Relaxed point defects in HgCdSeS (R3m)

Each is one defect in a periodic cell, named by the atoms that it adds and removes. Nearby atoms may have rearranged, and its site needn't be the most stable one. Unless it was free, the lattice is the bulk crystal's, which may come from another functional.

Na in place of one Cd atom (Cd11Hg12NaS12Se12, charge +1), loosely relaxed in r2SCAN+rVV10:
48
Lattice="-8.4789 2.4477 -6.9273 -2.1197 -8.5668 -6.9273 -10.5986 1.2238 6.9273" pbc="T T T"
S -10.553 -6.131 -11.446
Cd -10.552 -3.734 -10.562
Se -6.22 -3.571 -7.956
Se -10.424 -3.682 -7.88
Se -14.945 -3.493 -7.935
Se -8.504 0.002 -7.949
Hg -12.746 -4.786 -7.753
Se -4.49 -7.272 -7.598
Hg -8.138 -4.927 -6.899
Hg -10.612 -1.225 -6.872
Hg -6.5 -1.209 -6.801
Hg -14.698 -1.05 -6.757
Hg -16.516 -5.11 -6.685
Na -10.734 -6.116 -5.303
S -19.061 -1.33 -4.512
S -8.481 -4.91 -4.42
S -16.895 -4.903 -4.251
S -4.201 -4.909 -4.271
S -14.717 -1.273 -4.268
S -10.55 -1.274 -4.33
S -6.303 -1.199 -4.3
S -12.69 2.42 -4.253
Cd -6.409 -6.096 -3.732
Cd -8.4 -2.514 -3.687
Cd -16.925 -2.403 -3.673
Cd -10.517 1.186 -3.667
Cd -4.191 -2.457 -3.623
Cd -14.852 1.229 -3.614
Cd -6.383 1.246 -3.589
S -12.501 -5.045 -3.501
Cd -12.616 -2.415 -3.354
Cd -14.87 -6.168 -3.256
Se -11.15 -5.883 -1.892
Se -8.473 -2.768 -1.032
Se -4.175 -2.367 -0.959
Se -14.956 1.264 -0.95
Se -10.49 1.188 -0.949
Se -6.589 1.22 -0.94
Se -12.667 -2.192 -0.752
Hg -12.82 -7.28 -0.201
Hg -10.76 -3.92 -0.123
Hg -14.711 -3.563 0.092
Hg -8.541 -0.471 0.091
Hg -12.741 0.328 0.147
Hg -4.573 0 0.161
S -8.487 -0.094 2.557
S -12.672 0.058 2.667
Cd -10.568 -1.336 3.23

Na in place of one Cd atom (Cd24Hg25NaS25Se25, charge -1), relaxed in r2SCAN+rVV10:
100
Lattice="-10.5986 -6.1191 6.9273 0 12.2383 6.9273 -10.5986 6.1191 -6.9273" pbc="T T T"
S -10.596 6.116 -4.387
Cd -12.71 4.897 -3.619
Cd -8.482 4.894 -3.617
Cd -10.596 8.555 -3.615
Se -19.072 1.216 -0.973
Se -14.832 1.23 -0.964
Se -10.601 1.218 -1.004
Se -6.376 1.233 -0.962
Se -2.132 1.221 -0.972
Se -16.941 4.884 -0.961
Se -12.676 4.91 -0.972
Se -8.534 4.911 -0.972
Se -4.267 4.888 -0.963
Se -10.622 8.498 -0.97
Se -14.849 8.562 -1.006
Se -6.367 8.557 -1.007
Se -12.712 12.208 -0.964
Se -8.492 12.201 -0.96
Se -10.6 15.888 -0.97
Hg -12.702 -0.008 0.019
Hg -8.501 -0.016 0.018
Hg -19.079 3.67 0.004
Hg -14.783 3.688 0.015
Hg -6.426 3.692 0.013
Hg -2.132 3.677 0.003
Hg -16.956 7.342 0.019
Hg -4.261 7.347 0.016
Hg -10.606 10.928 0.014
Hg -14.855 10.991 0.016
Hg -6.349 10.982 0.02
Hg -8.47 14.653 0.002
Hg -10.607 3.619 0.105
Hg -12.782 7.338 0.102
Hg -8.466 7.351 0.08
S -16.96 -0.01 2.553
S -12.733 -0.032 2.568
S -8.458 -0.037 2.567
S -4.234 -0.007 2.556
S -10.594 3.531 2.587
S -19.082 3.664 2.556
S -14.826 3.673 2.563
S -6.362 3.673 2.562
S -2.109 3.668 2.555
S -16.992 7.337 2.568
S -4.187 7.345 2.565
S -12.843 7.416 2.583
S -8.325 7.429 2.563
S -14.858 11.047 2.565
S -10.595 11.007 2.563
S -6.326 11.051 2.568
S -12.718 14.69 2.555
S -8.472 14.689 2.555
Na -10.574 6.139 3.043
Cd -14.849 -1.243 3.318
Cd -10.596 -1.221 3.301
Cd -6.341 -1.247 3.32
Cd -16.944 2.447 3.273
Cd -12.718 2.413 3.318
Cd -8.468 2.407 3.313
Cd -4.244 2.45 3.274
Cd -19.094 6.108 3.321
Cd -14.867 6.128 3.321
Cd -6.311 6.132 3.307
Cd -2.085 6.114 3.316
Cd -16.949 9.782 3.3
Cd -12.746 9.817 3.312
Cd -8.44 9.82 3.311
Cd -4.233 9.787 3.301
Cd -14.846 13.484 3.317
Cd -10.595 13.451 3.275
Cd -6.341 13.487 3.318
Se -10.606 6.105 5.833
Se -10.603 -1.222 5.952
Se -12.74 2.455 5.97
Se -8.463 2.465 5.966
Se -14.822 6.076 5.971
Se -6.379 6.083 5.96
Se -16.948 9.765 5.951
Se -12.69 9.789 5.965
Se -8.518 9.783 5.963
Se -4.254 9.775 5.953
Hg -10.597 1.248 6.905
Hg -8.579 4.938 6.949
Hg -10.609 8.439 6.948
Hg -14.8 8.53 6.904
Hg -6.4 8.537 6.9
Hg -2.135 8.54 6.929
Hg -16.946 12.212 6.926
Hg -4.26 12.223 6.929
Hg -0.005 12.225 6.919
Hg -12.623 4.922 6.952
S -10.589 1.226 9.473
S -12.707 4.895 9.501
S -8.476 4.893 9.499
S -14.826 8.565 9.472
S -10.595 8.563 9.497
S -6.362 8.562 9.47
Cd -10.59 3.666 10.237
Cd -12.714 7.342 10.234
Cd -8.475 7.34 10.234

P in place of one S atom (Cd12Hg12PS11Se12, charge +1), loosely relaxed in r2SCAN+rVV10:
48
Lattice="-8.4789 2.4477 -6.9273 -2.1197 -8.5668 -6.9273 -10.5986 1.2238 6.9273" pbc="T T T"
P -9.837 -5.682 -11.879
Cd -10.45 -3.553 -10.63
Se -10.637 -3.888 -7.992
Se -4.357 -7.368 -7.924
Se -14.984 -3.574 -7.925
Se -8.563 -0.076 -7.924
Se -6.214 -3.589 -7.842
Hg -12.929 -4.9 -7.067
Hg -10.674 -1.464 -7.118
Hg -8.337 -4.819 -7.044
Hg -4.176 -4.974 -6.858
Hg -6.411 -1.134 -6.859
Hg -16.965 -4.846 -6.756
Hg -14.747 -1.167 -6.802
Hg -9.334 1.965 -6.515
S -12.675 -4.906 -4.468
S -10.576 -1.311 -4.5
S -12.785 2.507 -4.497
S -8.378 -4.84 -4.434
S -4.181 -4.889 -4.326
S -14.731 -1.167 -4.291
S -6.323 -1.185 -4.327
Cd -10.506 -6.07 -4.227
S -16.704 -4.839 -4.226
S -18.899 -1.032 -4.218
Cd -6.179 1.284 -3.71
Cd -14.69 -6.219 -3.623
Cd -6.3 -6.113 -3.64
Cd -12.663 -2.511 -3.608
Cd -16.86 -2.395 -3.564
Cd -8.444 -2.405 -3.639
Cd -4.233 -2.448 -3.638
Cd -11.046 0.965 -3.633
Cd -14.864 1.294 -3.602
Se -10.644 1.197 -1.072
Se -6.569 1.296 -1.072
Se -8.473 -2.628 -0.997
Se -12.648 -2.539 -0.964
Se -4.219 -2.433 -0.985
Se -14.891 1.328 -0.96
Hg -4.49 0.057 -0.184
Se -10.96 -6.327 -0.06
Hg -8.588 -0.185 -0.143
Hg -12.831 -0.06 -0.127
Hg -10.567 -3.703 0.182
S -12.738 -0.013 2.452
S -8.461 0.038 2.456
Cd -10.607 -1.043 3.303

P in place of one S atom (Cd12Hg12PS11Se12, atomic moments summing to 0.6 μB), loosely relaxed in r2SCAN+rVV10:
48
Lattice="-8.4789 2.4477 -6.9273 -2.1197 -8.5668 -6.9273 -10.5986 1.2238 6.9273" pbc="T T T"
P -9.64 -5.57 -11.917
Cd -10.448 -3.511 -10.651
Se -10.636 -3.757 -7.997
Se -4.043 -7.502 -7.876
Se -14.978 -3.583 -7.938
Se -6.255 -3.617 -7.855
Se -8.513 0.271 -7.869
Hg -12.899 -4.853 -7.061
Hg -8.407 -4.858 -7.081
Hg -10.498 -1.287 -7.135
Hg -4.238 -5.079 -6.956
Hg -6.53 -1.14 -6.964
Hg -16.989 -4.866 -6.819
Hg -14.72 -1.161 -6.832
Hg -9.588 1.837 -5.79
S -12.684 -4.955 -4.456
S -10.67 -1.404 -4.485
S -4.206 -4.921 -4.382
S -8.368 -4.833 -4.446
S -6.361 -1.195 -4.386
S -16.66 -4.856 -4.27
S -14.778 -1.192 -4.313
S -18.888 -0.99 -4.263
Cd -10.484 -6.059 -4.172
Cd -6.312 -6.166 -3.667
Cd -4.29 -2.482 -3.672
Cd -8.496 -2.384 -3.667
Cd -6.144 1.261 -3.733
Cd -14.696 -6.268 -3.578
Cd -12.736 -2.56 -3.594
Cd -16.906 -2.425 -3.591
Cd -10.997 0.998 -3.634
Cd -14.955 1.259 -3.594
Se -10.601 1.227 -1.058
Se -6.47 1.235 -1.08
Se -8.47 -2.625 -1.013
Se -12.691 -2.527 -0.956
Se -4.204 -2.425 -1.018
Se -14.898 1.279 -0.956
Hg -12.771 -0.031 -0.158
Hg -4.267 0.12 -0.204
Se -10.953 -6.324 -0.142
Hg -8.546 -0.189 -0.144
Hg -10.585 -3.716 0.119
S -12.778 -0.041 2.435
S -4.444 0.028 2.443
S -8.518 0.054 2.463
Cd -10.653 -1.033 3.36

P in place of one S atom (Cd25Hg25PS24Se25, charge -1), relaxed in r2SCAN+rVV10:
100
Lattice="-10.5986 -6.1191 6.9273 0 12.2383 6.9273 -10.5986 6.1191 -6.9273" pbc="T T T"
Hg -10.61 6.097 -6.578
P -10.595 6.129 -4.18
Cd -12.698 4.917 -3.632
Cd -8.491 4.916 -3.639
Cd -10.594 8.556 -3.635
Se -19.168 1.171 -1.018
Se -14.871 1.215 -0.982
Se -10.597 1.246 -0.968
Se -6.324 1.213 -0.981
Se -2.038 1.175 -1.019
Se -16.987 4.87 -0.982
Se -12.774 4.863 -0.95
Se -8.419 4.861 -0.957
Se -4.211 4.871 -0.982
Se -14.817 8.557 -0.97
Se -10.597 8.646 -0.954
Se -6.379 8.554 -0.971
Se -12.712 12.28 -0.98
Se -8.484 12.276 -0.981
Se -10.599 16.002 -1.024
Hg -17.04 0.034 0.004
Hg -4.161 0.034 0.013
Hg -19.091 3.578 0.007
Hg -14.883 3.646 0.049
Hg -6.314 3.644 0.048
Hg -2.113 3.58 0.012
Hg -10.595 3.726 -0.026
Hg -16.945 7.32 -0.019
Hg -12.661 7.315 -0.03
Hg -8.534 7.311 -0.031
Hg -4.255 7.318 -0.014
Hg -14.814 11.014 -0.019
Hg -6.385 11.007 -0.016
Hg -12.651 14.738 0.015
Hg -8.548 14.734 0.011
Hg -10.6 11.073 0.054
S -12.706 0.006 2.54
S -8.486 0.006 2.54
S -10.594 3.681 2.546
S -12.711 7.35 2.543
S -8.479 7.348 2.542
S -16.95 7.356 2.54
S -4.243 7.357 2.543
S -14.839 11.013 2.54
S -6.353 11.011 2.543
S -16.926 -0.005 2.553
S -4.264 -0.006 2.559
S -19.07 3.705 2.553
S -14.852 3.668 2.592
S -6.337 3.667 2.591
S -2.121 3.705 2.557
S -10.595 11.045 2.595
S -12.737 14.68 2.56
S -8.454 14.678 2.557
Cd -14.819 -1.221 3.295
Cd -10.597 -1.224 3.3
Cd -6.373 -1.222 3.294
Cd -16.988 2.433 3.308
Cd -4.203 2.433 3.309
Cd -12.71 2.452 3.286
Cd -8.478 2.452 3.286
Cd -19.069 6.138 3.295
Cd -14.832 6.13 3.287
Cd -10.595 6.126 3.294
Cd -6.36 6.128 3.285
Cd -2.125 6.138 3.297
Cd -16.958 9.797 3.3
Cd -12.717 9.795 3.287
Cd -8.474 9.792 3.286
Cd -4.235 9.797 3.304
Cd -14.844 13.457 3.293
Cd -10.595 13.511 3.311
Cd -6.35 13.454 3.295
Se -10.601 -1.256 5.945
Se -12.719 2.43 5.939
Se -8.482 2.43 5.938
Se -14.853 6.127 5.939
Se -10.601 6.116 5.942
Se -6.348 6.128 5.937
Se -16.983 9.807 5.945
Se -12.734 9.794 5.94
Se -8.467 9.794 5.938
Se -4.214 9.808 5.948
Hg -10.602 1.18 6.922
Hg -12.737 4.881 6.904
Hg -8.466 4.883 6.9
Hg -14.875 8.58 6.924
Hg -10.601 8.575 6.903
Hg -6.326 8.582 6.919
Hg -12.731 12.254 6.908
Hg -8.465 12.252 6.908
S -10.597 1.229 9.473
S -12.722 4.897 9.456
S -8.473 4.898 9.453
S -14.835 8.57 9.475
S -10.598 8.575 9.457
S -6.36 8.57 9.471
Cd -10.598 3.677 10.195
Cd -12.717 7.345 10.202
Cd -8.479 7.345 10.203
